Relaxed structures from a DFT study of an O vacancy in a stack of amorphous Al2O3 between TaN(001) electrodes with 4.8 more O per nm²

They can include metastable forms and reference structures, such as a clean host or a free molecule. Learned potentials proposed many of the starting structures, and made any amorphous part.

A periodic cell (Al74N65O122Ta65), relaxed in r2SCAN:
326
Lattice="11.2093 0 0 0 11.2093 0 0.498 0.6534 28.3626" pbc="T T T"
N 8.276 6.143 0.036
N 5.53 7.928 0.018
N 9.906 8.826 0.01
N 3.109 9.625 0.043
N 0.65 0.161 0.082
Ta 2.854 0.546 0.108
N 9.173 1.952 0.125
N 2.341 2.774 0.098
N 6.641 3.665 0.088
N 10.813 4.526 0.069
N 3.88 5.364 0.066
Ta 7.71 8.357 0.097
Ta 0.952 9.146 0.103
Ta 5.279 10.132 0.114
N 7.488 10.599 0.09
Ta 9.679 10.97 0.2
N 4.546 3.124 2.029
N 5.939 5.824 2.004
Ta 1.285 7.211 1.996
Ta 4.876 0.917 2.128
N 0.29 2.337 2.093
N 1.713 5.04 2.078
Ta 0.356 0.214 2.205
N 2.631 0.681 2.231
N 7.046 1.522 2.201
N 8.71 4.079 2.249
Ta 8.123 6.239 2.226
N 10.357 6.643 2.227
N 3.519 7.488 2.237
Ta 5.799 7.94 2.151
Ta 10.109 8.885 2.172
Ta 3.048 9.634 2.226
Ta 7.223 10.461 2.21
Ta 9.296 1.917 2.297
Ta 2.389 2.92 2.289
Ta 6.546 3.799 2.277
Ta 10.893 4.379 2.277
Ta 3.856 5.259 2.26
N 7.996 8.412 2.357
N 0.969 9.364 2.411
N 5.126 9.956 2.442
N 9.39 10.951 2.39
Ta 2.691 0.759 4.311
Ta 11.191 2.313 4.301
Ta 4.267 3.234 4.253
Ta 1.85 4.872 4.316
Ta 6.194 5.759 4.254
N 1.385 7.003 4.252
N 4.8 1.05 4.447
N 8.983 2.056 4.446
N 6.44 3.51 4.424
N 10.775 4.524 4.402
N 5.583 7.871 4.378
N 9.989 8.867 4.423
N 3.169 9.845 4.41
N 7.547 10.488 4.372
N 0.615 0.132 4.474
Ta 6.934 1.327 4.457
N 3.994 5.462 4.455
N 8.348 6.372 4.452
Ta 3.421 7.629 4.514
Ta 7.684 8.399 4.492
Ta 9.657 11.102 4.515
N 2.107 2.774 4.571
Ta 8.533 4.22 4.558
Ta 10.494 6.728 4.61
Ta 1.054 9.154 4.607
Ta 5.334 10.078 4.633
N 11.315 2.501 6.549
N 4.489 3.177 6.455
N 2.611 0.616 6.622
N 7.048 1.56 6.559
Ta 9.279 1.76 6.608
Ta 6.639 3.79 6.565
Ta 10.855 4.648 6.569
N 1.754 5.029 6.551
Ta 3.893 5.177 6.643
N 6 5.858 6.559
Ta 8.143 6.088 6.641
Ta 1.192 7.142 6.574
Ta 5.62 8.022 6.624
Ta 10.107 8.748 6.599
Ta 2.991 9.578 6.567
Ta 7.184 10.53 6.556
N 9.383 10.787 6.633
Ta 0.346 0.286 6.69
N 8.816 3.94 6.683
N 3.438 7.409 6.698
N 7.841 8.363 6.713
Ta 4.846 1.127 6.8
Ta 2.269 2.849 6.767
N 10.233 6.666 6.845
N 0.905 9.371 6.827
N 5.038 10.15 6.885
Ta 6.815 1.456 8.726
N 9.082 1.906 8.72
Ta 4.315 3.183 8.746
N 10.809 4.528 8.723
N 7.319 10.55 8.727
Ta 9.663 11.056 8.743
N 6.442 3.629 8.793
Ta 8.561 4.073 8.844
Ta 1.764 4.786 8.773
N 4.039 5.349 8.761
N 1.331 7.028 8.75
N 9.934 8.827 8.79
N 3.007 9.635 8.768
Ta 2.47 0.736 8.855
Ta 11.303 2.39 8.892
N 8.143 6.252 8.866
Ta 3.542 7.531 8.904
N 5.668 7.793 8.921
N 0.489 11.366 8.918
N 4.677 0.953 8.983
N 2.195 2.774 9.015
Ta 10.436 6.717 9.047
Ta 7.691 8.448 9.015
Ta 5.193 9.952 9.021
Ta 0.882 9.118 9.094
Ta 6.138 5.613 9.391
O 6.611 1.337 10.749
O 8.715 3.929 10.729
O 3.394 7.228 10.707
O 2.789 0.728 10.82
O 11.15 2.422 10.77
O 8.008 8.765 10.835
O 4.225 2.982 10.869
O 1.764 4.873 10.878
O 10.54 6.429 10.908
O 0.843 9.167 10.898
O 4.941 10.242 10.932
O 9.621 11.188 10.85
Al 4.685 1.134 10.962
O 6.137 5.313 11.187
Al 2.878 3.749 11.747
Al 10.66 1.11 11.839
Al 8.897 9.893 11.828
Al 0.638 5.844 11.896
Al 7.719 1.555 12.092
Al 9.574 3.908 12.236
Al 2.013 0.779 12.427
Al 3.266 6.858 12.385
O 9.343 2.155 12.606
Al 4.197 9.993 12.553
O 4.528 0.798 12.733
Al 6.68 4.571 12.739
O 1.497 7.224 12.699
Al 0.911 9.044 12.676
O 2.077 2.602 12.839
O 10.219 9.255 12.829
O 2.42 10.152 12.771
O 7.924 11.099 12.806
O 6.613 2.759 12.886
O 11.159 4.517 12.942
O 3.429 5.105 12.855
O 4.346 8.101 12.935
O 8.399 4.928 13.118
O 6.978 7.22 13.226
Al 5.459 1.802 13.869
Al 5.824 8.304 13.921
Al 8.364 6.5 13.962
O 5.719 4.865 14.209
O 5.112 9.987 14.158
Al 0.717 3.522 14.297
O 9.993 7.108 14.44
Al 3.95 4.507 14.495
Al 9.962 9.013 14.612
O 8.022 9.174 14.64
Al 8.013 11.008 14.589
O 0.631 9.294 14.699
O 4.235 2.67 14.784
O 6.681 0.99 14.907
O 0.773 1.928 15.012
O 9.823 11.046 15.021
Al 0.587 11.355 15.097
O 2.562 11.504 15.069
O 2.246 4.05 15.172
Al 3.876 10.371 15.396
Al 2.609 2.104 15.523
O 10.629 4.185 15.558
O 3.953 6.033 15.593
Al 6.029 5.97 15.568
Al 10.729 5.959 15.626
O 7.802 6.176 15.577
O 5.74 7.798 15.644
O 1.224 6.48 15.773
Al 1.481 8.26 15.902
O 3.146 8.807 15.866
Al 7.815 8.861 16.395
Al 2.54 5.276 16.631
O 9.674 9.019 16.556
Al 6.379 0.702 16.651
Al 4.249 7.677 16.692
O 7.735 10.695 16.653
O 4.841 11.033 16.731
O 0.379 11.105 16.85
Al 9.733 3.433 16.981
Al 9.739 11.021 16.98
O 8.122 4.06 17.075
O 9.913 6.312 17.149
O 9.664 1.692 17.291
O 2.515 1.873 17.299
O 6.076 5.468 17.267
O 3.958 4.211 17.364
Al 8.071 5.902 17.444
O 6.313 2.053 17.619
O 0.89 8.333 17.562
O 7.573 7.698 17.655
O 1.526 4.304 17.779
Al 10.389 7.885 17.761
Al 6.537 3.715 17.853
O 3.173 6.768 17.909
Al 1.583 0.493 18.011
O 4.958 8.754 18.027
O 2.635 10.421 18.431
Al 4.33 10.406 18.36
Al 2.967 3.242 18.457
O 10.192 3.887 18.697
Al 4.64 5.354 18.683
O 9.598 10.918 18.831
Al 1.872 7.624 18.898
Al 6.362 8.065 18.884
Al 10.015 1.462 19.04
Al 0.491 4.708 19.076
O 0.568 1.302 19.306
O 8.064 5.494 19.258
O 0.576 6.426 19.338
O 9.877 8.212 19.342
O 5.82 4.147 19.411
O 5.593 6.688 19.57
O 3.3 4.646 19.723
O 7.267 9.313 19.664
O 5.129 11.163 19.717
O 3.097 1.995 19.903
Al 9.02 9.669 20.043
Al 9.011 4.258 20.175
O 9.21 2.314 20.393
O 0.94 3.799 20.543
Al 6.588 5.48 20.523
O 1.585 8.385 20.463
Al 1.465 2.103 20.607
Al 11.038 7.628 20.618
Al 6.47 10.507 20.784
Al 4.392 1.168 21.032
O 8.191 10.955 21.122
O 10.064 5.335 21.266
O 7.6 4.247 21.375
Al 3.672 4.361 21.398
O 10.014 9.014 21.5
Al 8.722 1.271 21.739
O 4.973 5.514 21.712
O 7.688 6.843 21.809
O 5.942 0.672 21.864
O 5.878 9.142 21.861
Al 0.602 4.911 21.991
O 3.545 11.062 22.001
O 4.248 2.796 22.084
O 0.584 6.821 22.097
O 1.404 1.445 22.209
Al 1.757 8.18 22.339
O 2.359 4.927 22.539
O 10.171 0.604 22.557
Al 9.082 6.108 22.589
O 3.535 8.148 22.602
O 1.087 9.851 22.668
Al 6.886 8.012 22.83
Al 4.467 9.73 22.818
Al 10.532 10.071 22.757
Al 4.383 6.609 22.944
O 7.731 2.068 22.969
O 11.135 3.558 22.975
Al 7.448 3.793 23.041
Al 2.119 11.22 23.032
Al 11.195 1.854 23.334
Al 6.518 0.789 23.539
O 8.773 4.74 23.698
Al 4.548 3.038 23.849
O 5.84 7.018 23.827
O 9.8 7.157 23.877
O 5.991 4.123 23.963
O 7.809 8.832 24.049
O 5.617 10.341 24.082
O 1.585 7.834 24.327
O 5.145 1.519 24.438
O 3.884 5.708 24.381
O 3.185 10.312 24.372
Al 2.307 4.911 24.504
O 10.34 9.772 24.499
O 1.072 0.806 24.552
O 2.884 3.173 24.554
Al 10.225 4.091 24.564
O 0.485 5.246 24.579
O 9.989 2.311 24.651
O 7.799 11.426 24.689
Al 11.341 6.94 24.754
Al 5.553 5.55 25.069
Al 9.229 8.414 25.1
Al 7.005 9.926 25.284
Al 4.517 11.297 25.342
Al 2.499 8.929 25.356
Al 8.873 1.313 25.534
Al 2.081 1.997 25.575
Al 11.308 10.774 25.575
O 9.545 4.575 26.226
O 10.576 7.568 26.24
O 5.005 4.191 26.32
O 2.274 5.362 26.309
O 6.531 6.342 26.323
O 3.814 8.314 26.307
O 3.303 1.029 26.361
O 0.86 2.844 26.443
O 8.184 9.104 26.422
O 1.355 9.863 26.36
O 7.742 2.228 26.476
O 5.763 10.662 26.461
O 10.1 11.626 26.482
Ta 9.298 4.663 27.998
Ta 4.922 3.9 28.106
Ta 2.257 5.534 28.09
Ta 6.687 6.513 28.15
N 1.788 7.632 28.115
N 5.387 1.767 28.243
Ta 3.861 8.161 28.209
Ta 7.42 2.121 28.297
Ta 0.569 2.984 28.3
Ta 10.915 7.461 28.304

A periodic cell (Al74N65O122Ta65), relaxed in r2SCAN:
326
Lattice="11.2093 0 0 0 11.2093 0 0.498 0.6534 28.3626" pbc="T T T"
N 8.298 6.128 0.032
N 3.139 9.611 0.006
N 0.671 0.154 0.052
Ta 2.868 0.523 0.102
N 9.184 1.928 0.118
N 2.355 2.767 0.08
N 6.654 3.66 0.091
N 10.833 4.521 0.054
N 3.915 5.359 0.056
N 5.587 7.925 0.065
Ta 7.768 8.319 0.084
Ta 0.993 9.149 0.088
Ta 5.301 10.131 0.126
N 7.486 10.574 0.136
Ta 9.695 10.954 0.197
N 4.563 3.117 2.011
N 5.977 5.801 2.005
Ta 1.311 7.197 1.995
Ta 4.904 0.928 2.141
N 0.33 2.316 2.084
N 1.723 5.031 2.054
Ta 0.387 0.201 2.179
N 2.659 0.681 2.219
N 7.082 1.54 2.207
N 8.727 4.069 2.226
Ta 3.879 5.255 2.248
Ta 8.171 6.234 2.245
N 10.385 6.62 2.235
N 3.549 7.489 2.239
Ta 5.818 7.914 2.21
Ta 10.151 8.86 2.153
Ta 3.071 9.646 2.191
Ta 9.33 1.926 2.295
Ta 2.411 2.919 2.268
Ta 6.564 3.789 2.291
Ta 10.902 4.358 2.256
N 8.011 8.446 2.268
Ta 7.237 10.513 2.269
N 1 9.354 2.395
N 5.137 9.94 2.405
N 9.428 10.943 2.371
Ta 4.325 3.258 4.228
N 1.413 6.992 4.24
Ta 2.73 0.746 4.297
Ta 11.24 2.321 4.289
Ta 1.9 4.868 4.275
Ta 6.227 5.758 4.273
N 0.666 0.126 4.426
Ta 6.957 1.31 4.442
N 10.818 4.521 4.39
Ta 7.729 8.368 4.36
N 10.027 8.847 4.384
N 3.218 9.835 4.393
N 7.639 10.465 4.397
N 4.829 1.069 4.461
N 9.025 2.033 4.47
N 6.487 3.506 4.461
Ta 8.558 4.207 4.493
N 4.037 5.463 4.453
N 8.377 6.354 4.505
Ta 3.442 7.627 4.507
N 5.619 7.891 4.462
Ta 9.709 11.107 4.487
N 2.176 2.775 4.556
Ta 10.522 6.704 4.596
Ta 1.087 9.141 4.581
Ta 5.404 10.107 4.563
N 0.146 2.495 6.504
N 4.486 3.214 6.459
N 1.856 5.009 6.497
Ta 7.225 10.486 6.534
Ta 0.384 0.275 6.631
N 2.66 0.616 6.596
N 7.095 1.518 6.563
Ta 9.319 1.761 6.628
Ta 6.654 3.76 6.636
N 8.874 3.944 6.596
Ta 10.963 4.667 6.57
N 6.048 5.872 6.556
Ta 1.218 7.115 6.567
Ta 10.137 8.732 6.555
Ta 3.063 9.566 6.557
N 9.433 10.772 6.573
Ta 3.964 5.219 6.653
Ta 8.161 6.072 6.689
N 3.453 7.399 6.689
Ta 5.627 8.051 6.718
N 7.873 8.347 6.685
Ta 4.894 1.188 6.816
Ta 2.295 2.818 6.767
N 10.251 6.658 6.82
N 0.956 9.361 6.782
N 5.075 10.235 6.77
Ta 6.846 1.475 8.725
Ta 8.59 4.128 8.704
N 10.836 4.532 8.687
Ta 1.8 4.835 8.73
N 1.353 7.044 8.733
N 7.36 10.561 8.704
Ta 9.695 10.967 8.667
Ta 2.52 0.72 8.822
N 9.187 1.909 8.796
Ta 0.29 2.436 8.786
Ta 4.382 3.195 8.777
N 4.094 5.367 8.776
N 9.963 8.806 8.757
N 3.033 9.675 8.756
N 0.525 11.387 8.834
N 6.48 3.607 8.893
N 8.177 6.281 8.906
Ta 3.625 7.565 8.871
Ta 5.217 9.93 8.916
N 4.74 0.949 8.978
N 2.33 2.81 9.025
Ta 10.454 6.716 8.997
N 5.735 7.774 9.012
Ta 7.718 8.463 9.03
Ta 0.92 9.154 9.012
Ta 6.184 5.608 9.387
Al 9.634 1.933 10.737
O 11.298 2.367 10.687
O 8.925 3.76 10.673
O 3.379 7.304 10.703
O 9.474 11.331 10.739
O 2.822 0.724 10.798
O 6.619 1.322 10.823
O 8.093 8.831 10.845
O 0.841 9.189 10.833
Al 4.739 1.059 10.928
O 4.247 2.966 10.896
O 1.761 4.896 10.881
O 10.488 6.422 10.882
O 4.918 10.262 10.962
O 6.139 5.316 11.198
Al 2.841 3.711 11.699
Al 8.942 10.03 11.796
Al 0.568 5.814 11.851
Al 7.537 1.524 12.294
Al 9.454 4.011 12.312
Al 3.164 6.756 12.305
Al 4.076 9.728 12.426
Al 2.559 0.866 12.523
O 9.151 2.233 12.505
Al 0.871 9.011 12.574
O 1.419 7.204 12.664
O 4.384 0.938 12.772
O 2.043 2.558 12.829
Al 6.557 4.608 12.765
O 10.268 9.379 12.828
O 2.336 10.212 12.752
O 11.086 4.512 12.948
O 3.366 5.046 12.857
O 7.913 11.084 12.878
O 6.486 2.799 12.985
O 4.191 7.985 12.99
O 8.276 5.014 13.108
O 6.883 7.279 13.219
Al 5.682 8.268 13.929
Al 5.359 1.849 13.959
Al 8.279 6.6 13.96
O 4.995 9.96 14.041
O 5.624 4.902 14.237
Al 0.628 3.477 14.276
O 9.949 7.133 14.418
Al 3.857 4.526 14.521
Al 9.968 9.04 14.612
Al 8.006 10.973 14.642
O 8.063 9.143 14.683
O 0.616 9.334 14.757
O 6.614 0.951 14.893
O 0.701 1.847 14.93
O 4.155 2.699 14.871
O 2.542 11.522 15.03
O 9.829 11.037 15.071
O 2.139 4.023 15.18
Al 0.573 11.293 15.215
Al 3.841 10.355 15.354
O 10.565 4.162 15.548
Al 2.529 2.121 15.555
O 3.847 6.028 15.616
Al 5.977 5.978 15.591
Al 10.663 5.951 15.601
O 7.748 6.197 15.571
O 5.645 7.786 15.642
O 1.153 6.477 15.781
Al 1.445 8.248 15.921
O 3.101 8.815 15.876
Al 7.859 8.858 16.435
O 9.683 9.021 16.617
O 7.716 10.699 16.647
Al 6.338 0.685 16.651
Al 2.467 5.274 16.656
Al 4.186 7.676 16.717
O 4.807 11.002 16.701
O 0.365 11.107 16.942
Al 9.69 3.43 17
Al 9.726 11.013 17.031
O 8.08 4.06 17.068
O 9.864 6.306 17.135
O 9.638 1.689 17.313
O 2.441 1.874 17.316
O 6.027 5.456 17.272
O 3.893 4.211 17.376
Al 8.029 5.9 17.449
O 6.264 2.057 17.584
O 0.88 8.336 17.582
O 7.519 7.689 17.655
O 1.466 4.301 17.802
Al 10.394 7.845 17.799
Al 6.501 3.711 17.859
O 3.128 6.764 17.933
O 4.915 8.748 18.04
Al 1.564 0.501 18.099
Al 4.309 10.402 18.362
Al 2.913 3.249 18.482
O 2.62 10.423 18.466
O 10.146 3.885 18.711
Al 4.599 5.345 18.695
Al 1.846 7.626 18.922
Al 6.323 8.066 18.897
O 9.562 10.925 18.862
Al 9.982 1.47 19.069
Al 0.437 4.715 19.104
O 8.024 5.485 19.258
O 0.517 6.443 19.317
O 0.528 1.306 19.36
O 5.782 4.135 19.414
O 9.837 8.204 19.358
O 5.559 6.681 19.57
O 3.264 4.644 19.741
O 7.239 9.32 19.655
O 5.119 11.175 19.704
O 3.055 1.987 19.904
Al 8.992 9.662 20.066
Al 8.971 4.258 20.194
O 9.169 2.315 20.409
Al 6.55 5.477 20.538
O 1.556 8.381 20.477
Al 1.438 2.118 20.646
O 0.911 3.809 20.558
Al 11.007 7.628 20.639
Al 6.446 10.508 20.789
Al 4.37 1.168 21.044
O 8.168 10.943 21.144
O 10.037 5.336 21.267
O 7.566 4.247 21.383
Al 3.651 4.358 21.416
O 9.998 9.011 21.513
O 4.954 5.511 21.713
Al 8.709 1.26 21.758
O 7.669 6.844 21.81
O 5.924 0.673 21.863
O 5.861 9.138 21.86
Al 0.582 4.909 22.026
O 3.531 11.054 22
O 4.229 2.79 22.086
O 0.573 6.808 22.093
O 1.402 1.445 22.234
Al 1.743 8.168 22.359
O 10.167 0.598 22.553
O 2.343 4.915 22.55
Al 9.06 6.106 22.6
O 3.524 8.137 22.597
O 1.079 9.845 22.671
Al 6.87 8.011 22.839
Al 4.45 9.722 22.829
Al 10.527 10.067 22.767
O 7.714 2.063 22.973
O 11.107 3.54 22.971
Al 4.373 6.604 22.955
Al 2.113 11.211 23.048
Al 7.434 3.786 23.051
Al 11.185 1.842 23.355
Al 6.508 0.777 23.541
O 8.759 4.733 23.701
O 5.828 7.015 23.832
Al 4.539 3.03 23.861
O 9.8 7.15 23.87
O 5.976 4.12 23.96
O 7.804 8.815 24.06
O 5.619 10.332 24.079
O 1.579 7.82 24.321
O 5.14 1.508 24.438
O 3.878 5.694 24.382
O 3.19 10.289 24.364
Al 2.301 4.899 24.524
O 10.337 9.764 24.502
O 1.067 0.79 24.562
O 2.877 3.161 24.558
Al 10.21 4.079 24.575
O 0.475 5.233 24.557
O 9.973 2.299 24.654
O 7.801 11.413 24.677
Al 11.335 6.925 24.764
Al 5.545 5.542 25.085
Al 9.235 8.402 25.103
Al 7.009 9.919 25.288
Al 2.509 8.903 25.358
Al 4.522 11.282 25.351
Al 8.866 1.297 25.541
Al 2.079 1.986 25.587
Al 11.307 10.756 25.587
O 9.543 4.563 26.228
O 10.567 7.561 26.232
O 5.013 4.183 26.315
O 2.266 5.369 26.306
O 6.543 6.341 26.323
O 3.83 8.289 26.298
O 1.368 9.847 26.348
O 3.309 1.015 26.351
O 0.854 2.848 26.429
O 8.203 9.111 26.427
O 7.732 2.202 26.481
O 5.777 10.647 26.463
O 10.094 11.614 26.477
Ta 9.326 4.637 28.008
Ta 4.934 3.892 28.106
Ta 2.28 5.535 28.096
Ta 6.714 6.521 28.149
N 1.791 7.63 28.111
N 5.395 1.757 28.249
Ta 3.86 8.152 28.21
Ta 7.431 2.121 28.307
Ta 0.581 2.989 28.296
Ta 10.913 7.464 28.319
N 10.442 9.495 28.342

A periodic cell (Al74N65O122Ta65), relaxed in r2SCAN:
326
Lattice="11.2093 0 0 0 11.2093 0 0.498 0.6534 28.3626" pbc="T T T"
N 0.652 0.156 0.092
Ta 2.849 0.563 0.113
N 9.146 1.952 0.125
N 2.325 2.768 0.113
N 6.632 3.666 0.111
N 10.809 4.515 0.095
N 3.903 5.355 0.079
N 5.6 7.94 0.084
Ta 7.832 8.312 0.091
Ta 0.96 9.139 0.132
N 3.115 9.631 0.121
Ta 5.27 10.187 0.12
N 7.42 10.558 0.207
Ta 9.671 11.032 0.214
N 4.554 3.138 2.045
N 5.963 5.817 2.037
Ta 4.894 0.944 2.139
N 0.284 2.357 2.114
N 1.698 5.024 2.107
Ta 1.28 7.232 2.071
Ta 10.04 8.769 2.147
Ta 0.342 0.253 2.207
N 2.652 0.629 2.24
N 7.061 1.59 2.229
Ta 8.184 6.278 2.178
N 3.536 7.435 2.199
Ta 5.81 7.91 2.215
Ta 9.28 1.925 2.33
Ta 2.394 2.901 2.303
Ta 6.562 3.811 2.304
N 8.706 4.093 2.275
Ta 10.875 4.372 2.282
Ta 3.84 5.241 2.274
N 10.388 6.593 2.311
N 7.925 8.503 2.339
Ta 2.938 9.511 2.291
N 5.084 9.933 2.307
N 0.837 9.381 2.424
Ta 7.217 10.579 2.37
N 9.427 10.904 2.397
Ta 2.677 0.757 4.329
Ta 11.193 2.301 4.331
Ta 4.263 3.229 4.265
Ta 1.87 4.862 4.339
Ta 6.182 5.766 4.29
N 1.337 6.973 4.298
N 6.446 3.52 4.449
N 10.79 4.501 4.427
N 8.314 6.386 4.441
Ta 3.376 7.619 4.441
N 9.982 8.841 4.439
N 3.187 9.837 4.422
Ta 5.376 10.136 4.439
N 0.63 0.13 4.481
N 4.793 1.072 4.463
Ta 6.929 1.337 4.471
N 8.98 2.055 4.48
N 3.998 5.458 4.468
N 5.556 7.916 4.484
Ta 7.676 8.417 4.467
N 7.625 10.508 4.497
Ta 9.686 11.119 4.531
N 2.105 2.769 4.588
Ta 8.546 4.23 4.577
Ta 10.459 6.687 4.649
Ta 1.027 9.162 4.617
N 4.489 3.217 6.467
N 7.028 1.505 6.591
Ta 9.283 1.749 6.632
N 0.117 2.479 6.593
Ta 6.64 3.808 6.59
Ta 10.84 4.624 6.61
N 1.749 5.03 6.558
N 6.007 5.873 6.575
Ta 1.197 7.154 6.587
Ta 10.096 8.752 6.622
Ta 2.985 9.579 6.574
N 5.024 10.227 6.647
Ta 7.18 10.447 6.596
Ta 0.355 0.271 6.705
N 2.603 0.624 6.656
N 8.805 3.914 6.708
Ta 3.897 5.201 6.657
Ta 8.165 6.077 6.658
N 3.439 7.431 6.659
N 7.866 8.33 6.728
N 9.385 10.788 6.652
Ta 4.804 1.173 6.813
Ta 2.275 2.86 6.797
Ta 5.627 8.07 6.775
N 10.25 6.663 6.881
N 0.905 9.365 6.851
N 7.353 10.548 8.729
Ta 6.811 1.468 8.751
N 9.094 1.895 8.757
Ta 4.344 3.171 8.777
N 6.466 3.643 8.81
N 10.813 4.508 8.769
Ta 1.77 4.777 8.784
N 4.043 5.357 8.783
N 1.35 7.028 8.762
N 9.945 8.828 8.815
N 2.998 9.642 8.767
Ta 9.683 11.055 8.772
Ta 2.49 0.71 8.945
Ta 8.592 4.036 8.878
N 8.152 6.22 8.872
Ta 3.575 7.539 8.913
Ta 5.186 9.916 8.873
N 0.506 11.369 8.926
N 4.686 0.922 8.983
Ta 11.305 2.38 8.97
N 2.203 2.749 9.032
Ta 7.68 8.434 9.037
Ta 10.454 6.725 9.069
N 5.69 7.752 9.056
Ta 0.896 9.106 9.124
Ta 6.132 5.651 9.402
O 3.376 7.324 10.74
O 6.63 1.327 10.762
O 11.215 2.336 10.841
O 8.744 3.906 10.761
O 2.766 0.685 10.889
O 4.235 2.942 10.852
O 1.797 4.853 10.898
O 10.559 6.428 10.926
O 7.991 8.767 10.859
O 0.861 9.175 10.927
O 4.965 10.256 10.919
O 9.707 11.174 10.883
Al 4.72 1.024 10.968
O 6.148 5.325 11.188
Al 2.899 3.698 11.761
Al 8.908 9.896 11.816
Al 0.662 5.831 11.899
Al 10.749 1.044 11.969
Al 7.746 1.577 12.102
Al 9.609 3.864 12.267
Al 3.296 6.781 12.375
Al 4.242 9.61 12.394
O 9.38 2.126 12.641
Al 2.491 0.742 12.739
O 1.535 7.181 12.717
Al 0.94 9.022 12.707
O 4.433 0.968 12.756
Al 6.715 4.651 12.76
O 3.484 5.058 12.848
O 10.192 9.2 12.812
O 2.558 9.983 12.789
O 7.913 11.102 12.772
O 2.12 2.596 12.912
O 6.644 2.813 12.864
O 11.187 4.505 12.937
O 4.51 7.894 12.942
O 8.456 4.864 13.171
O 7.039 7.058 13.212
Al 5.466 1.909 13.851
Al 6.026 8.301 13.89
Al 8.438 6.424 13.992
O 5.164 9.941 13.975
O 5.757 4.873 14.246
Al 0.743 3.567 14.307
O 10.028 7.082 14.45
Al 3.986 4.544 14.512
O 7.9 9.124 14.547
Al 7.923 10.972 14.547
Al 9.949 8.974 14.578
O 0.609 9.251 14.644
O 2.672 0.43 14.752
O 4.275 2.745 14.826
O 6.641 1.003 14.853
Al 0.399 11.472 14.879
O 9.722 11.032 14.972
O 0.77 2.002 15.067
O 2.269 4.113 15.171
Al 3.901 10.39 15.181
Al 2.627 2.161 15.475
O 10.638 4.217 15.56
Al 6.047 6.001 15.58
O 4.005 6.098 15.591
O 7.824 6.229 15.61
Al 10.772 5.977 15.664
O 5.824 7.871 15.656
O 1.256 6.512 15.788
O 3.153 8.862 15.787
Al 1.482 8.309 15.886
Al 7.683 8.778 16.322
O 9.6 9.008 16.478
Al 6.33 0.695 16.588
Al 2.554 5.326 16.637
Al 4.249 7.734 16.646
O 7.651 10.648 16.572
O 4.787 11.024 16.611
O 0.363 11.123 16.682
Al 9.707 11.004 16.91
Al 9.736 3.434 16.96
O 8.125 4.065 17.066
O 9.64 1.685 17.248
O 2.539 1.862 17.239
O 9.927 6.323 17.167
O 3.962 4.241 17.345
O 6.092 5.475 17.268
Al 8.084 5.906 17.468
O 0.847 8.373 17.536
O 6.287 2.044 17.566
O 7.584 7.697 17.682
Al 10.337 7.933 17.721
Al 6.534 3.704 17.821
O 1.537 4.311 17.764
Al 1.544 0.492 17.893
O 3.153 6.823 17.871
O 4.96 8.777 17.996
Al 4.298 10.429 18.279
Al 2.971 3.242 18.421
O 2.6 10.431 18.353
O 10.197 3.885 18.675
Al 4.659 5.352 18.673
O 9.587 10.899 18.765
Al 1.846 7.657 18.868
Al 6.346 8.072 18.877
Al 9.999 1.446 18.993
Al 0.496 4.713 19.059
O 0.56 1.298 19.229
O 8.076 5.495 19.268
O 0.591 6.429 19.335
O 9.877 8.225 19.324
O 5.836 4.137 19.39
O 5.589 6.688 19.566
O 3.312 4.647 19.702
O 7.253 9.31 19.66
O 5.1 11.155 19.672
O 3.089 1.996 19.87
Al 9.006 9.672 20.018
Al 9.018 4.248 20.167
O 9.217 2.304 20.363
O 1.573 8.408 20.444
O 0.941 3.789 20.524
Al 6.595 5.474 20.516
Al 1.45 2.083 20.558
Al 11.039 7.639 20.597
Al 6.449 10.508 20.755
Al 4.371 1.16 21.004
O 8.178 10.974 21.075
O 10.067 5.32 21.262
O 7.601 4.237 21.367
Al 3.664 4.359 21.382
O 10 9.024 21.485
Al 8.714 1.274 21.715
O 4.974 5.502 21.707
O 5.922 0.664 21.839
O 7.689 6.84 21.812
O 5.877 9.144 21.858
Al 0.607 4.909 21.972
O 3.534 11.054 21.99
O 4.23 2.791 22.069
O 0.579 6.826 22.079
O 1.383 1.427 22.167
Al 1.752 8.179 22.324
O 10.155 0.601 22.541
O 2.361 4.937 22.53
Al 9.091 6.109 22.584
O 3.529 8.14 22.594
O 1.078 9.844 22.667
Al 6.881 8.008 22.83
Al 4.461 9.725 22.81
Al 10.524 10.07 22.751
O 7.715 2.063 22.947
Al 4.378 6.598 22.939
O 11.151 3.557 22.97
Al 7.443 3.793 23.035
Al 2.108 11.217 23.017
Al 11.189 1.849 23.313
Al 6.503 0.784 23.518
O 8.775 4.738 23.688
Al 4.536 3.039 23.833
O 5.832 7.014 23.826
O 9.805 7.164 23.873
O 5.986 4.118 23.965
O 7.797 8.827 24.06
O 5.608 10.339 24.08
O 1.581 7.832 24.335
O 5.13 1.517 24.422
O 3.879 5.706 24.385
O 3.178 10.309 24.369
O 1.068 0.809 24.539
Al 10.229 4.085 24.549
Al 2.3 4.919 24.515
O 10.335 9.789 24.499
O 9.976 2.306 24.627
O 2.878 3.179 24.556
O 0.482 5.247 24.585
O 7.782 11.431 24.682
Al 11.335 6.94 24.771
Al 5.544 5.544 25.08
Al 9.231 8.425 25.095
Al 7 9.931 25.288
Al 4.508 11.3 25.334
Al 2.486 8.937 25.36
Al 8.863 1.317 25.525
Al 2.073 1.997 25.573
Al 11.3 10.78 25.592
O 9.55 4.549 26.209
O 10.558 7.588 26.24
O 4.994 4.185 26.332
O 2.268 5.4 26.325
O 6.495 6.349 26.347
O 3.79 8.323 26.343
O 3.294 1.024 26.367
O 0.856 2.84 26.449
O 8.2 9.129 26.431
O 1.357 9.869 26.374
O 7.736 2.195 26.503
O 5.743 10.656 26.471
O 10.087 11.648 26.487
Ta 9.319 4.634 27.982
Ta 4.9 3.869 28.113
Ta 2.28 5.595 28.106
N 5.383 1.775 28.233
Ta 6.694 6.511 28.177
N 1.749 7.623 28.246
Ta 3.893 8.156 28.223
Ta 7.42 2.124 28.33
Ta 0.547 2.958 28.307
N 8.753 6.739 28.294
Ta 10.744 7.466 28.327
N 10.451 9.576 28.346
